Relaxed structures from a DFT study of interstitial H near the interface of SiO2 on the polar faces of 4H-SiC

They can include metastable forms and reference structures, such as a clean host or a free molecule. Learned potentials proposed many of the starting structures, and made any amorphous part.

A periodic cell (C91H9O63Si120, charge -1), relaxed in r2SCAN:
283
Lattice="11.0972 0 0 -0.4268 11.089 0 -0.8096 0.6209 25.9901" pbc="T T T"
C 4.073 4.636 0.514
C 3.19 7.621 0.602
C 7.959 1.034 0.745
C 4.932 1.629 0.657
C 0.978 5.301 0.735
C 8.273 9.009 0.695
C 10.849 0.105 0.771
C 1.89 2.379 0.769
C 10.016 3.047 0.794
C 7.031 3.89 0.785
C 9.182 6.068 0.825
C 6.158 6.853 0.805
C 0.188 8.284 0.808
C 5.302 9.807 0.792
C 2.318 10.558 0.765
Si 3.635 2.906 1.236
Si 2.772 5.857 1.158
Si 6.597 2.179 1.349
Si 5.761 5.182 1.291
Si 7.799 7.296 1.341
Si 4.928 8.04 1.311
Si 1.911 8.805 1.331
Si 7.032 10.303 1.264
Si 1.459 0.657 1.383
Si 0.609 3.578 1.386
Si 8.732 4.322 1.389
Si -0.229 6.582 1.439
Si 9.974 9.484 1.373
Si 4.04 11.031 1.365
Si 9.632 1.359 1.499
C 2.757 5.842 3.128
C 6.596 2.145 3.243
C 3.622 2.895 3.172
C 5.729 5.09 3.224
C 4.867 8.079 3.236
C 1.909 8.8 3.231
C 7.037 10.303 3.195
C 4.035 11.033 3.25
C 1.47 0.664 3.267
C 9.603 1.383 3.338
C 0.622 3.606 3.27
C 8.738 4.354 3.27
C -0.216 6.569 3.298
C 7.895 7.318 3.259
C 10.002 9.515 3.263
Si 2.347 4.126 3.819
Si 4.461 6.341 3.82
Si 1.504 7.068 3.849
Si 6.591 8.556 3.832
Si 6.175 0.421 3.859
Si 3.188 1.176 3.857
Si 0.212 1.892 3.921
Si 8.298 2.631 3.89
Si 5.313 3.385 3.852
Si 10.445 4.842 3.893
Si 7.435 5.596 3.857
Si 9.581 7.798 3.896
Si 3.611 9.3 3.869
Si 0.621 10.019 3.875
Si 8.726 10.742 3.897
C 2.346 4.123 5.742
C 4.456 6.34 5.741
C 6.592 8.562 5.748
C 6.172 0.412 5.762
C 3.184 1.171 5.768
C 0.202 1.895 5.803
C 8.298 2.628 5.78
C 5.314 3.371 5.762
C 10.445 4.847 5.78
C 7.446 5.591 5.761
C 1.497 7.071 5.756
C 9.593 7.806 5.787
C 3.605 9.305 5.775
C 0.623 10.026 5.78
C 8.726 10.751 5.787
Si 1.483 0.665 6.405
Si 9.579 1.392 6.39
Si 6.586 2.132 6.384
Si 3.614 2.889 6.392
Si 0.642 3.627 6.385
Si 8.728 4.359 6.378
Si 5.731 5.107 6.365
Si 2.767 5.843 6.385
Si -0.212 6.577 6.378
Si 7.868 7.325 6.366
Si 4.885 8.065 6.373
Si 1.909 8.796 6.394
Si 10.014 9.528 6.404
Si 7.016 10.272 6.398
Si 4.037 11.023 6.394
C 1.48 0.669 8.304
C 9.579 1.391 8.27
C 6.584 2.126 8.275
C 3.614 2.885 8.3
C 0.646 3.627 8.271
C 8.733 4.356 8.264
C 5.728 5.11 8.258
C 2.76 5.841 8.293
C -0.21 6.58 8.262
C 7.864 7.332 8.252
C 4.887 8.064 8.279
C 1.907 8.796 8.293
C 10.013 9.536 8.296
C 7.016 10.279 8.299
C 4.036 11.021 8.3
Si 6.994 3.858 8.849
Si 9.163 6.114 8.839
Si 7.876 0.917 8.925
Si 4.884 1.652 8.948
Si 1.911 2.4 8.934
Si 10.04 3.106 8.861
Si 4.035 4.609 8.927
Si 1.054 5.346 8.921
Si 6.165 6.831 8.898
Si 3.19 7.566 8.926
Si 0.199 8.3 8.912
Si 8.297 9.046 8.913
Si 5.31 9.784 8.93
Si 2.333 10.522 8.925
Si -0.663 11.266 8.918
C 10.051 3.096 10.729
C 6.985 3.849 10.706
C 9.162 6.12 10.693
C 7.879 0.923 10.843
C 1.907 2.409 10.847
C 4.038 4.61 10.842
C 1.052 5.343 10.838
C 6.166 6.83 10.803
C 3.192 7.568 10.839
C 0.193 8.296 10.809
C 8.296 9.046 10.815
C 5.309 9.785 10.842
C 2.327 10.525 10.82
C -0.667 11.275 10.816
C 4.88 1.651 10.885
Si 8.732 4.355 11.121
Si 1.472 0.676 11.426
Si 5.771 5.093 11.406
Si -0.258 6.562 11.414
Si 7.881 7.3 11.405
Si 1.896 8.8 11.435
Si 10.013 9.544 11.414
Si 9.587 1.426 11.467
Si 6.606 2.165 11.466
Si 3.601 2.902 11.514
Si 0.604 3.622 11.472
Si 2.764 5.844 11.471
Si 4.901 8.061 11.478
Si 7.02 10.28 11.456
Si 4.022 10.999 11.493
C 8.738 4.34 12.847
C 1.476 0.678 13.287
C 5.814 5.082 13.292
C -0.287 6.535 13.322
C 7.899 7.272 13.307
C 1.877 8.798 13.314
C 10.015 9.56 13.288
C 6.618 2.178 13.405
C 0.564 3.627 13.432
C 2.781 5.86 13.383
C 4.917 8.056 13.427
C 7.019 10.281 13.35
C 4.018 10.982 13.421
C 9.583 1.454 13.453
C 3.581 2.922 13.484
Si 7.635 5.44 13.821
Si 8.354 2.88 13.904
Si 10.194 4.795 13.875
Si 4.552 6.3 13.944
Si 1.419 7.075 13.918
Si 9.594 7.817 13.871
Si 0.616 10.046 13.908
Si 6.167 0.43 13.985
Si 3.162 1.148 13.983
Si 0.224 1.875 14.014
Si 5.346 3.413 13.983
Si 6.66 8.528 13.984
Si 8.728 10.779 13.951
Si 2.245 4.196 14.065
Si 3.554 9.218 14.052
C 8.717 4.409 15.173
H 1.259 7.15 15.365
O 9.535 7.95 15.505
O 6.051 0.439 15.603
O 2.957 1.029 15.617
O 5.507 3.624 15.619
O 4.788 6.165 15.577
O 6.984 8.568 15.621
O 0.669 10.214 15.558
O 8.731 10.524 15.587
O 0.427 1.662 15.679
O 1.99 4.481 15.686
O 3.323 8.946 15.673
Si 1.53 0.548 16.246
Si 8.482 9.013 16.154
H 8.696 4.45 16.259
Si 5.182 4.915 16.543
H 10.388 1.75 17.115
Si 2.395 5.134 17.123
O 2.439 6.751 17.118
Si 3.074 8.248 17.132
Si 6.212 0.752 17.165
O 7.437 1.791 17.335
O 3.877 4.57 17.433
O 6.272 5.284 17.673
O 8.749 8.964 17.722
O 4.873 1.456 17.767
O 4.538 8.179 17.802
O 1.225 11.508 17.847
O 6.074 10.409 17.882
O 10.001 1.529 17.974
O 2.088 9.109 18.088
Si 8.594 2.157 18.407
O 1.498 4.587 18.353
O 8.716 3.78 18.533
O 8.943 6.487 18.714
Si 5.571 9.07 18.654
Si 8.383 7.992 18.957
Si 1.474 10.329 18.963
O 6.77 8.068 19.061
Si 4.548 2.217 19.167
O 2.988 2.611 19.301
Si 5.879 5.04 19.27
O 5.489 3.483 19.426
Si 8.699 5.082 19.502
Si 1.878 3.713 19.684
H 4.826 5.933 19.74
O 0.054 10.02 19.659
O 8.142 1.459 19.796
O 4.838 9.559 19.992
O 0.521 3.004 20.214
O 7.223 5.236 20.152
O 2.498 10.673 20.192
O 4.96 1.165 20.312
O 9.035 8.598 20.289
O 9.8 4.876 20.657
Si 4.053 10.768 20.699
Si 10.082 9.7 20.833
O 2.429 4.661 20.904
Si 8.656 1.174 21.301
Si -0.52 3.611 21.317
O 9.247 10.999 21.313
O 9.511 2.486 21.736
O 1.045 6.706 21.769
O -0.24 9.029 22.081
O 7.341 0.937 22.229
Si 1.65 5.261 22.209
O 4.528 10.664 22.241
H 5.413 7.472 22.251
O 0.407 4.224 22.514
Si 0.182 7.642 22.777
Si 5.617 11.533 23.102
O 9.954 6.792 23.203
O 2.524 5.525 23.536
Si 5.321 7.519 23.716
O 5.203 1.593 23.826
O 8.828 4.466 24.112
O 1.113 7.937 24.064
O 3.876 8.188 24.075
O 6.723 8.27 24.147
O 4.09 3.715 24.248
O 5.08 5.992 24.239
O 9.764 2.037 24.325
O 2.383 10.126 24.339
O 8.685 10.392 24.335
O 6.139 10.662 24.338
O -0.009 11.24 24.342
O 2.612 1.589 24.375
Si 9.58 5.887 24.489
Si 3.7 5.208 24.632
Si 2.458 8.558 24.739
Si 4.063 2.218 24.767
Si 7.295 9.646 24.832
Si 1.493 11.321 24.916
Si 9.62 11.625 24.898
Si 8.797 3.126 25.06
O 7.447 2.14 25.332
O -0.099 5.666 25.292
O 8.55 6.786 25.362
H 0.998 3.014 25.664
H 6.253 4.525 25.68
H -0.646 8.851 25.703
H 4.462 10.428 25.69

A periodic cell (C91H9O63Si120, charge -1), relaxed in r2SCAN:
283
Lattice="11.0972 0 0 -0.4268 11.089 0 -0.8096 0.6209 25.9901" pbc="T T T"
C 4.072 4.628 0.493
C 3.205 7.629 0.635
C 4.945 1.623 0.654
C 0.966 5.293 0.692
C 6.183 6.853 0.705
C 8.293 9.022 0.699
C 10.864 0.11 0.766
C 7.967 1.02 0.754
C 1.895 2.378 0.753
C 10.013 3.036 0.795
C 7.043 3.879 0.776
C 9.194 6.055 0.809
C 0.202 8.286 0.799
C 5.319 9.809 0.79
C 2.33 10.559 0.754
Si 2.759 5.853 1.131
Si 3.637 2.895 1.221
Si 6.605 2.165 1.349
Si 5.748 5.122 1.28
Si 7.873 7.313 1.348
Si 4.897 8.076 1.332
Si 1.914 8.81 1.326
Si 7.047 10.308 1.273
Si 1.471 0.657 1.371
Si 0.609 3.576 1.363
Si 8.747 4.311 1.388
Si -0.213 6.583 1.411
Si 10.004 9.491 1.365
Si 4.044 11.034 1.357
Si 9.643 1.353 1.5
C 2.755 5.837 3.11
C 6.603 2.145 3.239
C 3.628 2.893 3.158
C 5.737 5.105 3.19
C 7.888 7.314 3.235
C 4.893 8.066 3.221
C 1.917 8.802 3.227
C 7.045 10.303 3.197
C 4.044 11.03 3.241
C 1.478 0.665 3.257
C 9.61 1.38 3.336
C 0.626 3.604 3.253
C 8.742 4.35 3.264
C -0.213 6.565 3.277
C 10.011 9.517 3.256
Si 3.194 1.174 3.848
Si 5.317 3.383 3.835
Si 2.347 4.123 3.806
Si 7.446 5.59 3.847
Si 4.454 6.334 3.81
Si 1.505 7.067 3.835
Si 6.603 8.563 3.835
Si 6.18 0.422 3.856
Si 0.22 1.892 3.912
Si 8.307 2.627 3.887
Si 10.454 4.84 3.88
Si 9.594 7.798 3.878
Si 3.616 9.3 3.858
Si 0.63 10.02 3.87
Si 8.737 10.743 3.895
C 5.319 3.377 5.741
C 2.349 4.122 5.727
C 7.448 5.593 5.744
C 4.459 6.339 5.722
C 1.5 7.07 5.74
C 6.598 8.561 5.738
C 6.177 0.413 5.753
C 3.191 1.17 5.756
C 0.208 1.895 5.791
C 8.303 2.628 5.77
C 10.449 4.846 5.765
C 9.593 7.804 5.767
C 3.615 9.3 5.757
C 0.629 10.027 5.77
C 8.732 10.75 5.779
Si 1.488 0.666 6.396
Si 9.586 1.392 6.382
Si 6.592 2.135 6.373
Si 3.618 2.891 6.379
Si 0.646 3.627 6.374
Si 8.734 4.359 6.367
Si 5.735 5.108 6.354
Si 2.768 5.841 6.373
Si -0.209 6.575 6.364
Si 7.873 7.324 6.359
Si 4.891 8.063 6.365
Si 1.914 8.794 6.381
Si 10.018 9.528 6.394
Si 7.022 10.274 6.392
Si 4.043 11.023 6.384
C 8.735 4.358 8.248
C 5.731 5.112 8.242
C -0.208 6.582 8.245
C 7.868 7.332 8.238
C 1.484 0.67 8.289
C 9.582 1.392 8.257
C 6.586 2.127 8.259
C 3.618 2.886 8.282
C 0.648 3.629 8.256
C 2.763 5.842 8.276
C 4.891 8.063 8.264
C 1.911 8.797 8.276
C 10.016 9.535 8.281
C 7.019 10.28 8.287
C 4.039 11.021 8.284
Si 10.043 3.108 8.849
Si 6.997 3.859 8.837
Si 9.167 6.115 8.827
Si 7.878 0.919 8.915
Si 4.887 1.653 8.936
Si 1.914 2.402 8.92
Si 4.038 4.61 8.914
Si 1.057 5.348 8.907
Si 6.168 6.832 8.887
Si 3.192 7.566 8.913
Si 0.202 8.301 8.899
Si 8.301 9.047 8.903
Si 5.313 9.784 8.919
Si 2.335 10.523 8.912
Si -0.66 11.267 8.906
C 10.052 3.098 10.712
C 6.986 3.851 10.69
C 9.164 6.122 10.677
C 7.879 0.925 10.827
C 1.909 2.413 10.827
C 4.04 4.613 10.823
C 1.053 5.346 10.819
C 6.168 6.832 10.786
C 3.194 7.571 10.821
C 0.195 8.298 10.792
C 8.297 9.048 10.8
C 5.311 9.786 10.825
C 2.328 10.527 10.801
C -0.667 11.277 10.799
C 4.882 1.653 10.867
Si 8.733 4.357 11.108
Si 1.474 0.678 11.408
Si 5.772 5.096 11.394
Si -0.256 6.564 11.401
Si 7.883 7.302 11.393
Si 1.897 8.803 11.421
Si 10.015 9.546 11.401
Si 7.02 10.283 11.445
Si 9.588 1.428 11.456
Si 6.606 2.167 11.456
Si 3.602 2.905 11.499
Si 0.605 3.625 11.456
Si 2.765 5.847 11.456
Si 4.902 8.062 11.465
Si 4.023 11 11.478
C 8.737 4.342 12.832
C 1.476 0.682 13.263
C 5.814 5.084 13.275
C -0.287 6.538 13.304
C 7.899 7.275 13.29
C 1.876 8.802 13.295
C 10.016 9.563 13.271
C 7.017 10.285 13.335
C 9.583 1.456 13.435
C 6.618 2.18 13.391
C 0.563 3.631 13.406
C 2.781 5.864 13.361
C 4.917 8.058 13.407
C 4.018 10.983 13.397
C 3.582 2.926 13.46
Si 7.635 5.442 13.808
Si 8.354 2.882 13.892
Si 10.194 4.797 13.858
Si 4.551 6.303 13.93
Si 1.419 7.078 13.901
Si 9.594 7.82 13.857
Si 0.617 10.053 13.892
Si 8.727 10.781 13.939
Si 6.162 0.432 13.975
Si 3.163 1.153 13.957
Si 0.226 1.88 13.993
Si 5.345 3.417 13.971
Si 2.243 4.2 14.045
Si 6.658 8.53 13.968
Si 3.554 9.219 14.036
C 8.719 4.411 15.158
H 1.257 7.155 15.347
O 9.532 7.953 15.487
O 0.671 10.231 15.536
O 6.026 0.441 15.588
O 2.962 1.04 15.586
O 5.499 3.631 15.602
O 4.781 6.167 15.558
O 6.979 8.566 15.6
O 3.322 8.941 15.649
O 8.727 10.521 15.569
O 0.436 1.679 15.65
O 1.979 4.489 15.655
Si 8.475 9.011 16.144
Si 1.537 0.566 16.224
H 8.699 4.451 16.244
Si 5.165 4.918 16.534
H 10.386 1.808 17.097
Si 2.371 5.133 17.105
O 2.423 6.751 17.092
Si 3.063 8.247 17.115
Si 6.183 0.754 17.156
O 7.413 1.785 17.31
O 3.854 4.568 17.408
O 6.25 5.291 17.661
O 8.729 8.958 17.706
O 1.677 0.452 17.816
O 4.845 1.461 17.757
O 4.526 8.169 17.781
O 9.981 1.541 17.933
O 6.045 10.405 17.861
O 2.076 9.125 18.045
O 1.456 4.573 18.307
Si 8.572 2.158 18.381
O 8.673 3.782 18.493
Si 5.553 9.065 18.639
O 8.921 6.481 18.69
Si 1.448 10.34 18.925
Si 8.372 7.988 18.952
O 6.755 8.07 19.048
Si 4.521 2.227 19.161
O 2.976 2.66 19.314
Si 5.867 5.037 19.262
O 5.491 3.475 19.405
Si 8.684 5.075 19.48
O -0.006 10.064 19.537
Si 1.832 3.743 19.675
H 4.804 5.918 19.733
O 8.132 1.446 19.765
O 4.807 9.556 19.968
O 7.21 5.238 20.139
O 0.497 2.98 20.189
O 2.461 10.67 20.165
O 4.923 1.162 20.299
O 9.026 8.598 20.27
O 9.785 4.835 20.615
Si 4.012 10.76 20.674
Si -0.982 9.685 20.785
O 2.316 4.75 20.862
Si 8.656 1.14 21.264
Si -0.54 3.584 21.303
O 9.248 10.976 21.279
O 9.487 2.458 21.725
O 0.916 6.752 21.899
O -0.097 9.033 21.925
O 7.331 0.888 22.189
Si 1.536 5.323 22.203
O 4.491 10.65 22.217
O 0.375 4.176 22.506
Si 0.024 7.765 22.999
O 9.88 6.57 23.07
Si 5.611 11.485 23.059
O 2.528 5.386 23.493
O 5.224 1.537 23.831
O 1.372 7.755 24.042
O 8.716 4.426 24.131
H -0.737 8.542 24.056
O 9.77 2.054 24.33
O 4.228 3.705 24.273
O 5.053 6.031 24.292
O 6.741 8.23 24.284
O 4.051 8.319 24.312
O 2.376 10.123 24.327
O 8.687 10.443 24.329
O 6.146 10.613 24.297
O 0.01 11.286 24.33
O 2.639 1.605 24.377
Si 9.529 5.838 24.427
Si 3.682 5.165 24.582
Si 4.104 2.201 24.755
Si 5.366 7.53 24.823
Si 2.509 8.566 24.758
Si 7.338 9.672 24.828
Si 1.509 11.331 24.895
Si 9.643 11.649 24.886
Si 8.771 3.105 25.061
O 7.44 2.103 25.347
O -0.144 5.64 25.266
O 8.525 6.736 25.355
H 1.004 3.01 25.648
H 6.265 4.486 25.671
H -0.632 8.836 25.679
H 4.481 10.436 25.688

A periodic cell (C91H9O63Si120, net moment 1 μB), relaxed in r2SCAN:
283
Lattice="11.0972 0 0 -0.4268 11.089 0 -0.8096 0.6209 25.9901" pbc="T T T"
C 4.047 4.649 0.499
C 3.15 7.645 0.61
C 7.946 1.068 0.736
C 4.922 1.642 0.654
C 0.949 5.324 0.699
C 6.13 6.888 0.723
C 8.257 9.054 0.72
C 10.836 0.139 0.767
C 1.87 2.404 0.755
C 9.992 3.079 0.792
C 7.009 3.906 0.789
C 0.162 8.315 0.794
C 5.286 9.835 0.787
C 2.301 10.582 0.752
C 9.102 6.085 1.041
Si 3.612 2.911 1.231
Si 2.732 5.872 1.16
Si 5.719 5.146 1.306
Si 4.849 8.108 1.341
Si 1.873 8.838 1.334
Si 7.013 10.348 1.282
Si 1.445 0.684 1.38
Si 6.579 2.192 1.359
Si 0.586 3.605 1.374
Si 8.711 4.339 1.402
Si -0.275 6.601 1.391
Si 7.823 7.347 1.383
Si 9.972 9.524 1.381
Si 4.015 11.059 1.368
Si 9.617 1.391 1.497
C 2.737 5.86 3.118
C 6.578 2.165 3.244
C 3.607 2.914 3.16
C 5.712 5.128 3.201
C 4.856 8.092 3.223
C 1.889 8.822 3.225
C 7.016 10.333 3.199
C 4.017 11.051 3.245
C 1.454 0.686 3.259
C 9.586 1.403 3.332
C 0.604 3.629 3.254
C 8.714 4.356 3.285
C -0.232 6.589 3.271
C 7.842 7.353 3.266
C 9.985 9.539 3.26
Si 5.295 3.402 3.846
Si 2.326 4.142 3.815
Si 4.432 6.358 3.825
Si 1.478 7.087 3.842
Si 6.153 0.446 3.867
Si 3.17 1.195 3.858
Si 0.195 1.914 3.917
Si 8.282 2.642 3.904
Si 10.428 4.863 3.886
Si 7.425 5.611 3.863
Si 9.568 7.818 3.886
Si 6.567 8.595 3.854
Si 3.586 9.323 3.868
Si 0.604 10.042 3.878
Si 8.712 10.766 3.901
C 5.301 3.393 5.747
C 2.332 4.138 5.73
C 4.442 6.356 5.73
C 1.482 7.086 5.743
C 6.573 8.583 5.749
C 6.156 0.43 5.759
C 3.172 1.186 5.761
C 0.189 1.911 5.793
C 8.284 2.639 5.781
C 10.432 4.863 5.769
C 7.429 5.608 5.753
C 9.575 7.819 5.771
C 3.593 9.317 5.762
C 0.61 10.043 5.773
C 8.712 10.767 5.782
Si 1.47 0.681 6.404
Si 9.569 1.406 6.392
Si 6.574 2.149 6.385
Si 3.601 2.906 6.388
Si 0.629 3.642 6.381
Si 8.718 4.372 6.376
Si 5.718 5.124 6.365
Si 2.75 5.857 6.381
Si -0.226 6.59 6.372
Si 7.853 7.341 6.366
Si 4.87 8.08 6.377
Si 1.895 8.809 6.39
Si 10 9.543 6.4
Si 7.003 10.292 6.403
Si 4.024 11.038 6.394
C 5.719 5.122 8.249
C -0.219 6.592 8.25
C 7.856 7.343 8.242
C 1.472 0.681 8.294
C 9.571 1.401 8.264
C 6.573 2.137 8.267
C 3.606 2.897 8.288
C 0.637 3.639 8.26
C 8.725 4.367 8.254
C 2.751 5.852 8.281
C 4.878 8.074 8.271
C 1.899 8.807 8.281
C 10.005 9.546 8.285
C 7.008 10.292 8.293
C 4.027 11.031 8.29
Si 6.986 3.869 8.844
Si 9.156 6.124 8.832
Si 7.868 0.929 8.922
Si 4.875 1.662 8.944
Si 1.903 2.411 8.928
Si 10.034 3.116 8.856
Si 4.026 4.619 8.922
Si 1.046 5.356 8.914
Si 6.158 6.841 8.894
Si 3.181 7.575 8.921
Si 0.191 8.31 8.906
Si 8.291 9.056 8.908
Si 5.302 9.794 8.926
Si 2.324 10.532 8.919
Si -0.67 11.276 8.914
C 10.048 3.101 10.719
C 6.982 3.855 10.696
C 9.159 6.125 10.682
C 7.876 0.929 10.833
C 1.904 2.416 10.835
C 4.035 4.617 10.829
C 1.049 5.349 10.825
C 6.163 6.836 10.791
C 3.189 7.574 10.827
C 0.191 8.302 10.797
C 8.295 9.051 10.802
C 5.307 9.79 10.83
C 2.323 10.53 10.808
C -0.671 11.281 10.807
C 4.877 1.657 10.872
Si 8.73 4.361 11.113
Si 1.47 0.681 11.417
Si 5.768 5.099 11.398
Si -0.26 6.567 11.405
Si 7.88 7.305 11.396
Si 1.894 8.805 11.427
Si 10.011 9.549 11.406
Si 7.021 10.283 11.445
Si 9.585 1.432 11.463
Si 6.603 2.17 11.459
Si 3.599 2.907 11.505
Si 0.601 3.628 11.464
Si 2.762 5.85 11.463
Si 4.899 8.066 11.469
Si 4.019 11.003 11.483
C 8.739 4.34 12.838
C 1.478 0.68 13.274
C 5.816 5.082 13.279
C -0.284 6.536 13.308
C 7.902 7.273 13.293
C 1.879 8.799 13.302
C 10.018 9.561 13.277
C 7.026 10.277 13.33
C 9.585 1.454 13.446
C 6.62 2.176 13.394
C 0.566 3.629 13.42
C 2.784 5.862 13.37
C 4.92 8.057 13.412
C 4.021 10.982 13.404
C 3.585 2.923 13.466
Si 7.637 5.441 13.811
Si 8.356 2.881 13.897
Si 10.195 4.796 13.865
Si 4.556 6.301 13.933
Si 1.421 7.075 13.908
Si 9.597 7.816 13.857
Si 0.62 10.047 13.895
Si 8.73 10.777 13.944
Si 6.175 0.421 13.962
Si 3.168 1.149 13.966
Si 0.229 1.877 14.004
Si 5.349 3.413 13.972
Si 2.251 4.195 14.048
Si 6.663 8.527 13.971
Si 3.559 9.217 14.039
C 8.719 4.412 15.162
H 1.257 7.149 15.354
O 9.542 7.943 15.489
O 0.679 10.212 15.542
O 6.086 0.381 15.577
O 2.971 1.028 15.598
O 5.514 3.622 15.605
O 4.801 6.166 15.564
O 6.989 8.558 15.605
O 8.733 10.514 15.579
O 0.443 1.662 15.666
O 2.013 4.467 15.668
O 3.339 8.935 15.659
Si 8.487 9 16.142
Si 1.546 0.545 16.226
H 8.699 4.452 16.248
Si 5.202 4.917 16.529
Si 6.263 0.68 17.136
H 10.428 1.715 17.095
Si 2.414 5.121 17.102
O 2.437 6.737 17.099
Si 3.094 8.225 17.112
O 7.483 1.719 17.311
O 3.9 4.579 17.425
O 4.923 1.383 17.721
O 6.303 5.273 17.654
O 8.755 8.93 17.71
O 4.559 8.132 17.782
O 1.248 11.496 17.824
O 6.119 10.343 17.864
O 10.046 1.474 17.952
O 2.118 9.094 18.068
O 1.522 4.544 18.323
Si 8.636 2.098 18.377
O 8.74 3.723 18.475
Si 5.597 9.013 18.636
O 8.973 6.436 18.681
Si 8.407 7.939 18.934
Si 1.496 10.315 18.93
Si 4.602 2.161 19.105
O 6.794 8.011 19.061
O 3.034 2.521 19.183
Si 5.924 4.995 19.248
O 5.527 3.435 19.369
Si 8.742 5.019 19.45
Si 1.943 3.619 19.602
O 0.068 10.006 19.609
O 8.2 1.411 19.782
H 4.882 5.882 19.753
O 4.857 9.513 19.97
O 0.592 2.908 20.145
O 7.276 5.165 20.127
O 2.515 10.651 20.169
O 5.004 1.125 20.272
O 9.076 8.534 20.267
O 9.866 4.785 20.578
Si 4.074 10.734 20.656
O 2.569 4.514 20.829
Si -0.971 9.642 20.79
Si -0.438 3.535 21.24
Si 8.713 1.119 21.282
O 9.276 10.916 21.325
O 1.372 6.687 21.601
O 9.605 2.414 21.715
O -0.127 8.943 21.989
Si 1.789 5.182 22.088
O 7.384 0.908 22.217
O 4.54 10.645 22.206
O 0.521 4.177 22.401
Si 0.414 7.553 22.586
O -0.78 6.493 22.875
Si 5.631 11.512 23.05
O 2.586 5.426 23.477
O 5.216 1.547 23.817
O 1.242 7.864 23.951
O 8.841 4.52 24.106
O 9.753 2.088 24.33
O 4.225 3.71 24.269
Si 9.762 5.882 24.255
O 5.078 6.035 24.322
O 6.7 8.239 24.325
O 3.964 8.264 24.275
O 2.34 10.137 24.317
O 8.69 10.433 24.345
O 6.134 10.626 24.297
O -0.015 11.301 24.325
O 2.632 1.616 24.367
H 7.988 7.279 24.438
Si 3.705 5.167 24.616
Si 2.445 8.586 24.749
Si 4.099 2.205 24.759
O 8.886 7.128 24.788
Si 5.294 7.546 24.861
Si 7.317 9.719 24.871
Si 1.485 11.358 24.9
Si 9.622 11.681 24.897
Si 8.783 3.177 25.056
O 7.429 2.179 25.323
O -0.056 5.692 25.253
H 0.983 3.032 25.65
H 6.235 4.506 25.686
H -0.674 8.901 25.689
H 4.444 10.468 25.685
